Relaxed surfaces of W2TeSe3 (P-6m2)

Miller indices refer to the conventional cell with roughly a = 3.4 Å, c = 26.8 Å. A slab's termination, or an adsorbate's site, needn't be the most stable one. Unless it was free, the lattice is the bulk crystal's, which may come from another functional.

A (0001) slab (6 Se, 2 Te and 4 W atoms), relaxed in r2SCAN+rVV10 with the first 6 atoms held:
12
Lattice="3.3571 0 0 -1.6785 2.9073 0 0 0 38.501" pbc="T T F"
Se 0 0 13.886
W 0 1.938 15.53
Se 0 0 17.176
Te 0 1.938 20.635
W 1.679 0.969 22.509
Te 0 1.938 24.382
Se 1.679 0.969 7.37
W 0 0 9.015
Se 1.679 0.969 10.66
Se 0 0 27.841
W 0 1.938 29.487
Se 0 0 31.131

A (10-16) slab (60 Se, 20 Te and 40 W atoms), relaxed in r2SCAN+rVV10 with the first 44 atoms held:
120
Lattice="6.7141 0 0 0 32.1342 0 0 0 26.9483" pbc="T T F"
W 0 14.7 11.518
W 3.357 14.7 11.518
Se 1.679 16.609 11.598
Se 5.036 16.609 11.598
Se 0 0.929 11.848
Se 3.357 0.929 11.848
Te 1.679 20.566 11.848
Te 5.036 20.566 11.848
W 1.679 31.156 11.769
W 5.036 31.156 11.769
W 1.679 6.598 12.051
W 5.036 6.598 12.051
Se 0 8.505 12.13
Se 3.357 8.505 12.13
Se 0 12.267 12.253
Se 3.357 12.267 12.253
Se 1.679 28.721 12.503
Se 5.036 28.721 12.503
Se 1.679 4.164 12.785
Se 5.036 4.164 12.785
W 0 21.613 13.678
W 3.357 21.613 13.678
Te 1.679 23.712 13.881
Te 5.036 23.712 13.881
W 1.679 13.122 13.96
W 5.036 13.122 13.96
Se 0 15.03 14.039
Se 3.357 15.03 14.039
W 0 29.578 14.211
W 3.357 29.578 14.211
Te 0 18.987 14.289
Te 3.357 18.987 14.289
Se 1.679 31.485 14.29
Se 5.036 31.485 14.29
W 0 5.02 14.492
W 3.357 5.02 14.492
Se 1.679 6.927 14.571
Se 5.036 6.927 14.571
Se 1.679 10.689 14.695
Se 5.036 10.689 14.695
Se 0 27.143 14.945
Se 3.357 27.143 14.945
Se 0 2.586 15.227
Se 3.357 2.586 15.227
Te 5.038 25.76 6.809
Se 0 15.367 7.452
Se 1.679 31.887 7.647
Se 5.036 31.883 7.647
Se 3.357 17.184 7.771
Se 1.679 7.337 7.933
Se 5.035 7.338 7.933
Te 1.682 26.321 8.024
W 3.729 24.786 8.871
W 6.347 24.79 8.874
W 1.616 16.191 9.155
W 5.097 16.191 9.156
Se 6.713 18.11 9.202
Te 0.008 22.248 9.224
Te 3.351 22.245 9.23
Se 1.679 2.405 9.279
Se 5.036 2.405 9.278
W -0.001 0.516 9.371
W 3.358 0.516 9.371
Se 1.678 9.995 9.58
Se 5.035 9.994 9.578
W 0.001 8.102 9.654
W 3.356 8.098 9.653
Se 1.688 13.791 9.822
Se 5.027 13.791 9.821
Se 0 30.238 10.087
Se 3.357 30.238 10.087
Se 0 5.687 10.367
Se 3.358 5.686 10.369
W 1.678 23.242 11.186
W 5.038 23.223 11.196
Te 3.371 25.429 11.356
Te 6.701 25.433 11.359
W 1.68 19.748 16.278
W 5.034 19.73 16.307
W 0.001 11.548 16.415
W 3.356 11.535 16.401
Te 0 21.862 16.397
Te 3.357 21.863 16.397
Se 1.707 13.448 16.463
Se 5.007 13.446 16.464
W 1.677 28.025 16.608
W 5.038 28.097 16.627
Te 1.678 17.041 16.74
Te 5.035 16.987 16.661
Se 0.042 29.988 16.718
Se 3.316 29.986 16.718
W 1.675 3.541 16.919
W 5.039 3.501 16.891
Se 0 9.069 16.885
Se 3.388 5.442 16.994
Se 6.683 5.449 16.995
Se 1.676 25.364 17.211
Se 3.358 9.093 17.277
Se 5.04 0.876 17.536
W 3.654 26.576 18.259
W 6.415 26.574 18.262
W 3.445 18.205 18.4
W 6.626 18.205 18.401
W 0.302 2.067 18.616
W 3.059 2.069 18.61
W 1.415 10.133 18.623
W 5.3 10.133 18.623
Se 5.033 24.577 18.618
Se 0.001 12.163 18.867
Se 3.357 11.79 18.992
Te 1.679 20.146 19.021
Se 1.683 0.095 19.071
Te 5.035 20.238 19.061
Se 1.678 27.913 19.217
Se 5.035 28.41 19.201
Se 5.037 3.44 19.513
Se 1.68 3.941 19.475
Se 0.001 9.003 20.304
Te 3.591 16.551 20.388
Te 6.48 16.56 20.396

A (10-16) slab (60 Se, 20 Te and 40 W atoms), relaxed in r2SCAN+rVV10 with the first 44 atoms held:
120
Lattice="6.7141 0 0 0 32.1342 0 0 0 26.9483" pbc="T T F"
W 0 14.7 11.518
W 3.357 14.7 11.518
Se 1.679 16.609 11.598
Se 5.036 16.609 11.598
Se 0 0.929 11.848
Se 3.357 0.929 11.848
Te 1.679 20.566 11.848
Te 5.036 20.566 11.848
W 1.679 31.156 11.769
W 5.036 31.156 11.769
W 1.679 6.598 12.051
W 5.036 6.598 12.051
Se 0 8.505 12.13
Se 3.357 8.505 12.13
Se 0 12.267 12.253
Se 3.357 12.267 12.253
Se 1.679 28.721 12.503
Se 5.036 28.721 12.503
Se 1.679 4.164 12.785
Se 5.036 4.164 12.785
W 0 21.613 13.678
W 3.357 21.613 13.678
Te 1.679 23.712 13.881
Te 5.036 23.712 13.881
W 1.679 13.122 13.96
W 5.036 13.122 13.96
Se 0 15.03 14.039
Se 3.357 15.03 14.039
W 0 29.578 14.211
W 3.357 29.578 14.211
Te 0 18.987 14.289
Te 3.357 18.987 14.289
Se 1.679 31.485 14.29
Se 5.036 31.485 14.29
W 0 5.02 14.492
W 3.357 5.02 14.492
Se 1.679 6.927 14.571
Se 5.036 6.927 14.571
Se 1.679 10.689 14.695
Se 5.036 10.689 14.695
Se 0 27.143 14.945
Se 3.357 27.143 14.945
Se 0 2.586 15.227
Se 3.357 2.586 15.227
Te 5.035 25.748 6.817
Se 0 15.364 7.443
Se 1.678 31.88 7.654
Se 5.035 31.877 7.653
Se 3.357 17.207 7.807
Se 1.679 7.335 7.936
Se 5.035 7.336 7.937
Te 1.679 26.337 8.052
W 3.72 24.78 8.877
W 6.351 24.786 8.88
W 1.6 16.193 9.154
W 5.112 16.194 9.154
Se 6.713 18.119 9.206
Te 0.008 22.244 9.224
Te 3.348 22.238 9.228
Se 1.678 2.395 9.271
Se 5.036 2.395 9.272
W 3.357 0.509 9.375
W 6.713 0.509 9.376
Se 1.679 9.991 9.59
Se 5.036 9.99 9.589
W 0 8.098 9.655
W 3.357 8.095 9.654
Se 1.688 13.793 9.821
Se 5.027 13.793 9.821
Se 0 30.232 10.089
Se 3.357 30.233 10.088
Se 0 5.683 10.368
Se 3.357 5.682 10.369
W 1.678 23.243 11.181
W 5.037 23.225 11.191
Te 3.37 25.429 11.36
Te 6.701 25.432 11.363
W 5.031 19.736 16.302
W 1.673 19.753 16.268
W 0.001 11.547 16.418
W 3.356 11.535 16.4
Te 3.346 21.86 16.391
Te 6.709 21.867 16.397
Se 1.708 13.448 16.462
Se 5.006 13.446 16.463
W 1.524 28.082 16.58
W 5.222 28.21 16.565
Te 5.031 16.992 16.666
Se 3.314 29.96 16.706
Se 0.08 30.143 16.724
Te 1.675 17.051 16.755
W 1.681 3.537 16.921
W 5.031 3.506 16.893
Se 0 9.067 16.886
Se 3.385 5.444 16.993
Se 6.685 5.445 16.993
Se 1.443 25.366 17.152
Se 3.358 9.092 17.282
Se 5.022 0.896 17.543
W 3.525 26.716 17.874
W 6.281 26.528 18.245
Se 4.763 24.618 18.329
W 3.452 18.208 18.413
W 6.611 18.208 18.413
W 0.293 2.083 18.636
W 3.051 2.079 18.643
W 1.413 10.142 18.619
W 5.301 10.142 18.619
Se 0 12.174 18.868
Se 3.357 11.796 18.995
Te 1.674 20.149 19.012
Se 1.67 0.121 19.138
Te 5.031 20.251 19.06
Se 1.612 27.878 19.142
Se 4.942 28.379 19.135
Se 5.03 3.462 19.522
Se 1.673 3.967 19.47
Se 0.001 9.019 20.302
Te 3.581 16.571 20.406
Te 6.482 16.573 20.408

A (10-15) slab (60 Se, 20 Te and 40 W atoms), relaxed in r2SCAN+rVV10 with the first 44 atoms held:
120
Lattice="6.7141 0 0 1.6785 30.6534 0 0 0 27.538" pbc="T T F"
W 3.357 9.123 11.563
W 6.714 9.123 11.563
Se 1.679 3.455 11.812
Se 5.036 3.455 11.812
W 3.357 1.548 11.886
W 6.714 1.548 11.886
W 1.679 24.219 11.989
W 5.036 24.219 11.989
Te 3.357 26.328 12.025
Te 6.714 26.328 12.025
Se 3.357 6.755 12.489
Se 6.714 6.755 12.489
Te 1.679 21.651 12.807
Te 5.036 21.651 12.807
Se 1.679 29.833 12.812
Se 5.036 29.833 12.812
W 3.357 15.778 12.946
W 6.714 15.778 12.946
Se 1.679 17.687 12.874
Se 5.036 17.687 12.874
Se 3.357 13.411 13.873
Se 6.714 13.411 13.873
Se 3.357 9.652 14.049
Se 6.714 9.652 14.049
W 1.679 7.744 14.122
W 5.036 7.744 14.122
W 1.679 0.17 14.446
W 5.036 0.17 14.446
Se 3.357 2.076 14.372
Se 6.714 2.076 14.372
W 3.357 22.841 14.549
W 6.714 22.841 14.549
Te 1.679 24.95 14.584
Te 5.036 24.95 14.584
Se 1.679 5.377 15.049
Se 5.036 5.377 15.049
Se 3.357 16.308 15.433
Se 6.714 16.308 15.433
Te 3.357 20.272 15.367
Te 6.714 20.272 15.367
Se 3.357 28.454 15.371
Se 6.714 28.454 15.371
W 1.679 14.399 15.506
W 5.036 14.399 15.506
Se 5.035 18.882 6.157
Se 1.679 19.54 7.146
Te 1.68 24.823 7.442
Te 5.036 25.047 7.396
Se 6.715 9.478 7.489
Se 3.357 1.971 7.715
Se 6.714 1.955 7.718
Se 3.356 11.371 7.721
W 3.663 18.346 8.099
W 6.407 18.356 8.102
Se 6.719 16.062 8.748
Se 3.352 16.052 8.752
Se 6.712 12.342 9.035
Te 5.036 27.825 9.008
Se 3.357 4.744 9.132
Se 6.714 4.752 9.148
W 1.613 10.427 9.137
W 5.1 10.434 9.14
Te 1.68 27.885 9.23
W 1.675 2.87 9.373
W 5.04 2.866 9.372
W 3.33 25.756 9.373
W 6.743 25.757 9.373
Se 1.689 8.077 9.948
Se 5.026 8.08 9.945
Te 3.358 23.148 10.131
Te 6.714 23.149 10.13
Se 1.682 0.52 10.278
Se 5.032 0.517 10.278
W 1.678 17.133 10.404
W 5.035 17.089 10.433
Se 3.383 19.088 10.379
Se 6.687 19.091 10.383
Se 5.032 14.736 11.347
Se 1.682 14.774 11.33
Se 1.688 11.047 11.538
Se 5.025 11.045 11.542
Se 5.037 11.911 16.299
Se 1.678 12.019 16.497
Se 1.648 8.305 16.576
Se 5.066 8.302 16.577
W 3.356 6.4 16.691
W 6.716 6.388 16.672
Se 5.071 0.968 16.835
W 1.659 21.66 16.941
W 8.216 29.61 16.883
W 5.01 21.661 16.959
W 5.251 29.654 16.98
Se 1.667 0.717 17.111
Te 3.332 23.769 17.315
Te 6.695 23.774 17.313
Se 3.351 3.979 17.387
Se 6.72 4.038 17.792
W 3.549 13.091 17.887
W 6.522 13.093 17.888
Se 5.035 15.081 18.037
Se 1.679 14.849 18.051
Se 1.837 27.372 18.169
Se 5.16 27.645 18.577
Te 5.088 19.66 18.84
W 3.261 29.354 18.833
Te 1.731 19.685 18.886
W 1.951 5.203 19.027
W 4.765 5.201 19.02
Se 3.358 7.251 19.068
Se 6.715 6.88 19.241
W 3.408 21.748 19.164
W 6.788 21.761 19.161
W 7.221 29.14 19.216
Se 3.688 0.051 19.558
Se 3.375 11.944 19.821
Se 6.697 11.946 19.822
Te 1.69 23.311 20.655
Se 3.362 4.23 20.8
Se 2.022 30.258 20.77
Te 5.045 22.572 21.157

A (10-15) slab (60 Se, 20 Te and 40 W atoms), relaxed in r2SCAN+rVV10 with the first 44 atoms held:
120
Lattice="6.7141 0 0 1.6785 30.6534 0 0 0 27.538" pbc="T T F"
W 3.357 9.123 11.563
W 6.714 9.123 11.563
Se 1.679 3.455 11.812
Se 5.036 3.455 11.812
W 3.357 1.548 11.886
W 6.714 1.548 11.886
W 1.679 24.219 11.989
W 5.036 24.219 11.989
Te 3.357 26.328 12.025
Te 6.714 26.328 12.025
Se 3.357 6.755 12.489
Se 6.714 6.755 12.489
Te 1.679 21.651 12.807
Te 5.036 21.651 12.807
Se 1.679 29.833 12.812
Se 5.036 29.833 12.812
W 3.357 15.778 12.946
W 6.714 15.778 12.946
Se 1.679 17.687 12.874
Se 5.036 17.687 12.874
Se 3.357 13.411 13.873
Se 6.714 13.411 13.873
Se 3.357 9.652 14.049
Se 6.714 9.652 14.049
W 1.679 7.744 14.122
W 5.036 7.744 14.122
W 1.679 0.17 14.446
W 5.036 0.17 14.446
Se 3.357 2.076 14.372
Se 6.714 2.076 14.372
W 3.357 22.841 14.549
W 6.714 22.841 14.549
Te 1.679 24.95 14.584
Te 5.036 24.95 14.584
Se 1.679 5.377 15.049
Se 5.036 5.377 15.049
Se 3.357 16.308 15.433
Se 6.714 16.308 15.433
Te 3.357 20.272 15.367
Te 6.714 20.272 15.367
Se 3.357 28.454 15.371
Se 6.714 28.454 15.371
W 1.679 14.399 15.506
W 5.036 14.399 15.506
Se 5.034 18.909 6.164
Se 1.679 19.554 7.157
Te 1.678 24.915 7.427
Te 5.035 24.897 7.429
Se 6.714 9.465 7.476
Se 6.714 1.948 7.725
Se 3.357 1.958 7.723
Se 3.355 11.364 7.754
W 3.662 18.349 8.099
W 6.407 18.359 8.102
Se 3.35 16.055 8.749
Se 6.72 16.065 8.745
Se 6.711 12.35 9.035
Se 3.358 4.738 9.131
Se 6.714 4.744 9.148
W 1.586 10.421 9.136
W 5.124 10.428 9.14
Te 1.678 27.848 9.128
Te 5.035 27.855 9.149
W 1.676 2.865 9.375
W 5.039 2.863 9.374
W 3.36 25.749 9.375
W 6.711 25.749 9.375
Se 5.027 8.076 9.949
Se 1.688 8.072 9.951
Te 3.357 23.142 10.132
Te 6.714 23.143 10.132
Se 1.678 0.515 10.28
Se 5.036 0.514 10.278
W 1.679 17.133 10.405
W 5.035 17.091 10.433
Se 3.382 19.087 10.381
Se 6.688 19.09 10.385
Se 5.032 14.738 11.346
Se 1.682 14.774 11.33
Se 1.687 11.046 11.537
Se 5.026 11.045 11.542
Se 5.037 11.913 16.301
Se 1.678 12.017 16.493
Se 1.648 8.304 16.577
Se 5.066 8.301 16.577
W 3.355 6.401 16.689
W 6.716 6.387 16.673
Se 5.072 0.967 16.835
W 1.679 21.661 16.942
W 8.216 29.609 16.883
W 5.038 21.665 16.965
W 5.249 29.654 16.979
Se 1.666 0.717 17.11
Te 3.355 23.772 17.316
Te 6.721 23.775 17.317
Se 3.351 3.981 17.389
Se 6.72 4.039 17.79
W 3.544 13.091 17.887
W 6.527 13.092 17.887
Se 5.035 15.077 18.037
Se 1.679 14.851 18.05
Se 1.833 27.368 18.168
Se 5.159 27.636 18.572
Te 5.035 19.652 18.833
W 3.258 29.343 18.831
Te 1.677 19.682 18.885
W 1.948 5.204 19.027
W 4.768 5.201 19.021
Se 3.359 7.249 19.068
Se 6.714 6.883 19.238
W 3.345 21.75 19.158
W 6.723 21.75 19.158
W 7.213 29.138 19.211
Se 3.681 0.05 19.557
Se 3.383 11.942 19.822
Se 6.69 11.945 19.824
Te 1.679 23.325 20.634
Se 3.36 4.233 20.8
Se 2.018 30.251 20.765
Te 5.035 22.546 21.166
